Relaxed surfaces of Co3Ni (P63/mmc)

Miller indices refer to the conventional cell with roughly a = 5.0 Å, c = 4.0 Å. A slab's termination, or an adsorbate's site, needn't be the most stable one. Unless it was free, the lattice is the bulk crystal's, which may come from another functional.

A (0001) slab with H added as an adsorbate (Co54HNi18, net moment 111.4 μB), relaxed in r2SCAN with the first 36 atoms held:
73
Lattice="0 8.5707 0 -7.4225 4.2854 0 0 0 24.0184" pbc="T T F"
Ni -4.948 2.857 5.733
Ni 0 2.857 5.733
Ni -2.474 7.142 5.733
Co -1.238 0.715 5.822
Co -2.474 2.855 5.822
Co -6.184 5 5.822
Co -3.713 5 5.822
Co -1.236 5 5.822
Co -4.948 7.141 5.822
Co 0 7.141 5.822
Co -6.187 9.286 5.822
Co -3.71 9.286 5.822
Co 0 1.42 7.739
Co -6.193 3.575 7.739
Co -3.704 3.575 7.739
Co -1.245 3.575 7.739
Co -2.474 5.705 7.739
Co -6.178 7.861 7.739
Co -3.719 7.861 7.739
Co -1.23 7.861 7.739
Co -4.948 9.991 7.739
Ni -2.474 1.428 7.771
Ni -4.948 5.714 7.771
Ni 0 5.714 7.771
Ni -4.948 2.857 9.748
Ni 0 2.857 9.748
Ni -2.474 7.142 9.748
Co -1.227 0.708 9.764
Co -2.474 2.869 9.764
Co -6.195 4.994 9.764
Co -3.701 4.994 9.764
Co -1.247 4.994 9.764
Co -4.948 7.154 9.764
Co 0 7.154 9.764
Co -6.175 9.279 9.764
Co -3.721 9.279 9.764
Ni -2.473 1.428 11.771
Co -6.194 3.576 11.752
Co -3.703 3.576 11.752
Co -1.248 3.577 11.754
Co -7.422 5.701 11.754
Ni -4.948 5.716 11.771
Co -2.475 5.701 11.754
Ni -0.002 5.713 11.771
Co -6.175 7.864 11.754
Co -3.722 7.864 11.754
Co -1.226 7.862 11.754
Co -4.948 9.989 11.752
Ni -4.948 2.857 13.741
Ni 0 2.857 13.744
Ni -2.474 7.142 13.744
Co -1.233 0.712 13.777
Co -2.478 2.869 13.783
Co -6.194 4.991 13.783
Co -3.703 4.991 13.783
Co -1.241 4.997 13.777
Co -4.948 7.147 13.777
Co -6.173 9.282 13.783
Co -3.723 9.282 13.783
Co -7.419 11.439 13.783
Co -6.189 3.573 15.732
Co -3.708 3.573 15.732
Co -1.24 3.569 15.688
Co -7.419 5.713 15.688
Co -2.478 5.713 15.688
Co -6.186 7.86 15.688
Co -3.711 7.86 15.688
Co -1.234 7.854 15.688
Co -4.948 9.995 15.732
Ni -2.462 1.421 15.777
Ni -4.948 5.728 15.777
Ni -0.012 5.707 15.777
H -4.948 2.857 16.75

A (0001) slab with H added as an adsorbate (Co54HNi18, net moment 111.4 μB), relaxed in r2SCAN with the first 36 atoms held:
73
Lattice="0 8.5707 0 -7.4225 4.2854 0 0 0 24.0184" pbc="T T F"
Ni -4.948 2.857 5.733
Ni 0 2.857 5.733
Ni -2.474 7.142 5.733
Co -1.238 0.715 5.822
Co -2.474 2.855 5.822
Co -6.184 5 5.822
Co -3.713 5 5.822
Co -1.236 5 5.822
Co -4.948 7.141 5.822
Co 0 7.141 5.822
Co -6.187 9.286 5.822
Co -3.71 9.286 5.822
Co 0 1.42 7.739
Co -6.193 3.575 7.739
Co -3.704 3.575 7.739
Co -1.245 3.575 7.739
Co -2.474 5.705 7.739
Co -6.178 7.861 7.739
Co -3.719 7.861 7.739
Co -1.23 7.861 7.739
Co -4.948 9.991 7.739
Ni -2.474 1.428 7.771
Ni -4.948 5.714 7.771
Ni 0 5.714 7.771
Ni -4.948 2.857 9.748
Ni 0 2.857 9.748
Ni -2.474 7.142 9.748
Co -1.227 0.708 9.764
Co -2.474 2.869 9.764
Co -6.195 4.994 9.764
Co -3.701 4.994 9.764
Co -1.247 4.994 9.764
Co -4.948 7.154 9.764
Co 0 7.154 9.764
Co -6.175 9.279 9.764
Co -3.721 9.279 9.764
Ni -2.476 1.429 11.768
Co 0 1.416 11.755
Co -6.196 3.577 11.754
Co -3.7 3.578 11.752
Co -1.248 3.579 11.755
Ni -4.949 5.713 11.771
Co -2.475 5.703 11.754
Ni 0 5.715 11.771
Co -6.177 7.862 11.754
Co -3.724 7.861 11.755
Co -1.227 7.863 11.755
Co -4.949 9.986 11.752
Ni -4.951 2.859 13.741
Co -1.231 0.711 13.772
Ni 0 2.85 13.757
Co -2.476 2.861 13.781
Co -6.196 4.995 13.785
Co -3.702 4.995 13.775
Co -1.244 4.993 13.781
Ni -2.468 7.146 13.757
Co -4.946 7.152 13.781
Co -0.002 7.154 13.785
Co -6.176 9.279 13.775
Co -3.716 9.284 13.781
Co -6.171 3.563 15.696
Co -3.711 3.567 15.688
Co -1.241 3.582 15.694
Co -7.416 5.705 15.732
Co -2.479 5.723 15.692
Co -6.196 7.856 15.692
Co -3.723 7.854 15.694
Co -1.227 7.855 15.732
Co -4.945 10.001 15.688
Ni -2.472 1.427 15.826
Ni -4.953 5.715 15.774
Ni -0.003 5.717 15.774
H -1.254 0.724 16.748

A (0001) slab with OH added as an adsorbate (Co54HNi18O, net moment 111.4 μB), relaxed in r2SCAN with the first 36 atoms held:
74
Lattice="0 8.5707 0 -7.4225 4.2854 0 0 0 24.0184" pbc="T T F"
Ni -4.948 2.857 5.733
Ni 0 2.857 5.733
Ni -2.474 7.142 5.733
Co -1.238 0.715 5.822
Co -2.474 2.855 5.822
Co -6.184 5 5.822
Co -3.713 5 5.822
Co -1.236 5 5.822
Co -4.948 7.141 5.822
Co 0 7.141 5.822
Co -6.187 9.286 5.822
Co -3.71 9.286 5.822
Co 0 1.42 7.739
Co -6.193 3.575 7.739
Co -3.704 3.575 7.739
Co -1.245 3.575 7.739
Co -2.474 5.705 7.739
Co -6.178 7.861 7.739
Co -3.719 7.861 7.739
Co -1.23 7.861 7.739
Co -4.948 9.991 7.739
Ni -2.474 1.428 7.771
Ni -4.948 5.714 7.771
Ni 0 5.714 7.771
Ni -4.948 2.857 9.748
Ni 0 2.857 9.748
Ni -2.474 7.142 9.748
Co -1.227 0.708 9.764
Co -2.474 2.869 9.764
Co -6.195 4.994 9.764
Co -3.701 4.994 9.764
Co -1.247 4.994 9.764
Co -4.948 7.154 9.764
Co 0 7.154 9.764
Co -6.175 9.279 9.764
Co -3.721 9.279 9.764
Co 0 1.419 11.756
Co -6.195 3.58 11.751
Co -3.698 3.574 11.751
Co -1.245 3.575 11.756
Ni -4.948 5.713 11.771
Co -2.471 5.7 11.751
Ni 0 5.714 11.771
Co -6.178 7.86 11.756
Co -3.724 7.86 11.751
Co -1.227 7.866 11.751
Co -4.952 9.985 11.751
Ni -2.475 9.998 11.771
Ni -2.474 7.141 13.732
Ni -4.948 11.427 13.732
Co -1.222 0.715 13.789
Co -2.465 2.868 13.789
Ni 0 2.856 13.777
Co -6.2 5.001 13.789
Co -3.698 4.991 13.763
Co -1.243 4.984 13.789
Co -4.958 7.153 13.789
Co 0 7.157 13.763
Co -6.18 9.27 13.789
Co -3.724 9.276 13.763
Co -6.177 3.568 15.686
Co -3.717 3.564 15.686
Co -2.472 5.721 15.685
Co -3.705 7.849 15.686
Co -1.245 7.853 15.686
Co -4.951 10.006 15.685
Co 0 1.341 15.764
Co -1.312 3.613 15.763
Ni -4.905 5.687 15.754
Ni 0 5.763 15.754
Co -6.111 7.898 15.763
Ni -2.518 9.973 15.754
O 0 2.856 17.064
H 0 2.856 18.024

A (0001) slab with OH added as an adsorbate (Co54HNi18O, net moment 111.4 μB), relaxed in r2SCAN with the first 36 atoms held:
74
Lattice="0 8.5707 0 -7.4225 4.2854 0 0 0 24.0184" pbc="T T F"
Ni -4.948 2.857 5.733
Ni 0 2.857 5.733
Ni -2.474 7.142 5.733
Co -1.238 0.715 5.822
Co -2.474 2.855 5.822
Co -6.184 5 5.822
Co -3.713 5 5.822
Co -1.236 5 5.822
Co -4.948 7.141 5.822
Co 0 7.141 5.822
Co -6.187 9.286 5.822
Co -3.71 9.286 5.822
Co 0 1.42 7.739
Co -6.193 3.575 7.739
Co -3.704 3.575 7.739
Co -1.245 3.575 7.739
Co -2.474 5.705 7.739
Co -6.178 7.861 7.739
Co -3.719 7.861 7.739
Co -1.23 7.861 7.739
Co -4.948 9.991 7.739
Ni -2.474 1.428 7.771
Ni -4.948 5.714 7.771
Ni 0 5.714 7.771
Ni -4.948 2.857 9.748
Ni 0 2.857 9.748
Ni -2.474 7.142 9.748
Co -1.227 0.708 9.764
Co -2.474 2.869 9.764
Co -6.195 4.994 9.764
Co -3.701 4.994 9.764
Co -1.247 4.994 9.764
Co -4.948 7.154 9.764
Co 0 7.154 9.764
Co -6.175 9.279 9.764
Co -3.721 9.279 9.764
Co -3.702 3.573 11.748
Co -1.244 3.579 11.748
Co -2.478 5.704 11.748
Co -6.179 7.864 11.748
Co -3.722 7.859 11.748
Co -4.946 9.99 11.748
Ni -2.468 1.425 11.768
Co -0.001 1.413 11.761
Co -6.2 3.579 11.761
Ni -4.956 5.71 11.768
Ni -0.001 5.722 11.768
Co -1.224 7.865 11.761
Ni -0.001 2.848 13.745
Ni -4.957 2.862 13.745
Ni -2.468 7.147 13.744
Co -1.224 0.706 13.813
Co -2.475 2.866 13.76
Co -6.201 4.991 13.813
Co -3.705 4.994 13.76
Co -1.246 4.996 13.76
Co -4.95 7.151 13.76
Co -0.001 7.159 13.813
Co -6.178 9.281 13.76
Co -3.72 9.28 13.76
Ni -2.519 1.453 15.749
Co -3.716 3.579 15.679
Co -1.244 3.564 15.679
Ni -4.907 5.739 15.749
Co -2.467 5.712 15.679
Ni -0.002 5.664 15.749
Co -6.181 7.85 15.679
Co -3.71 7.865 15.679
Co -4.959 9.998 15.679
Co -0.002 1.47 15.776
Co -1.275 7.836 15.776
Co -6.152 12.122 15.777
O -0.003 8.571 17.12
H -0.005 8.57 18.081

A (0001) slab with OH added as an adsorbate (Co54HNi18O, net moment 111.5 μB), relaxed in r2SCAN with the first 36 atoms held:
74
Lattice="0 8.5707 0 -7.4225 4.2854 0 0 0 24.0184" pbc="T T F"
Ni -4.948 2.857 5.733
Ni 0 2.857 5.733
Ni -2.474 7.142 5.733
Co -1.238 0.715 5.822
Co -2.474 2.855 5.822
Co -6.184 5 5.822
Co -3.713 5 5.822
Co -1.236 5 5.822
Co -4.948 7.141 5.822
Co 0 7.141 5.822
Co -6.187 9.286 5.822
Co -3.71 9.286 5.822
Co 0 1.42 7.739
Co -6.193 3.575 7.739
Co -3.704 3.575 7.739
Co -1.245 3.575 7.739
Co -2.474 5.705 7.739
Co -6.178 7.861 7.739
Co -3.719 7.861 7.739
Co -1.23 7.861 7.739
Co -4.948 9.991 7.739
Ni -2.474 1.428 7.771
Ni -4.948 5.714 7.771
Ni 0 5.714 7.771
Ni -4.948 2.857 9.748
Ni 0 2.857 9.748
Ni -2.474 7.142 9.748
Co -1.227 0.708 9.764
Co -2.474 2.869 9.764
Co -6.195 4.994 9.764
Co -3.701 4.994 9.764
Co -1.247 4.994 9.764
Co -4.948 7.154 9.764
Co 0 7.154 9.764
Co -6.175 9.279 9.764
Co -3.721 9.279 9.764
Ni -2.474 1.435 11.766
Co -3.703 3.58 11.756
Co -1.248 3.577 11.754
Co -7.421 5.698 11.751
Ni -4.948 5.714 11.77
Co -2.478 5.702 11.756
Ni -0.005 5.71 11.766
Co -6.171 7.863 11.751
Co -3.724 7.865 11.753
Co -1.235 7.861 11.753
Co -4.951 9.995 11.753
Co -6.199 12.148 11.753
Ni -7.421 7.141 13.73
Ni -4.938 2.867 13.759
Co -2.478 2.872 13.791
Co -6.179 5.003 13.786
Co -3.699 4.992 13.788
Co -1.252 4.995 13.791
Co -4.949 7.134 13.786
Ni -2.478 7.128 13.759
Co -0.002 7.144 13.764
Co -6.174 9.281 13.759
Co -3.714 9.285 13.764
Co -1.228 9.276 13.759
Co -1.198 3.548 15.68
Co -7.42 5.711 15.681
Co -6.183 7.855 15.681
Co -3.718 7.904 15.676
Co -1.239 7.865 15.682
Co -4.957 9.996 15.682
Co -6.231 12.123 15.676
Ni -2.468 1.429 15.768
Co -3.725 3.511 15.771
Co -2.429 5.755 15.771
Ni -7.42 9.993 15.768
Ni -4.981 5.732 15.874
O -3.664 4.972 17.115
H -3.651 4.964 18.075
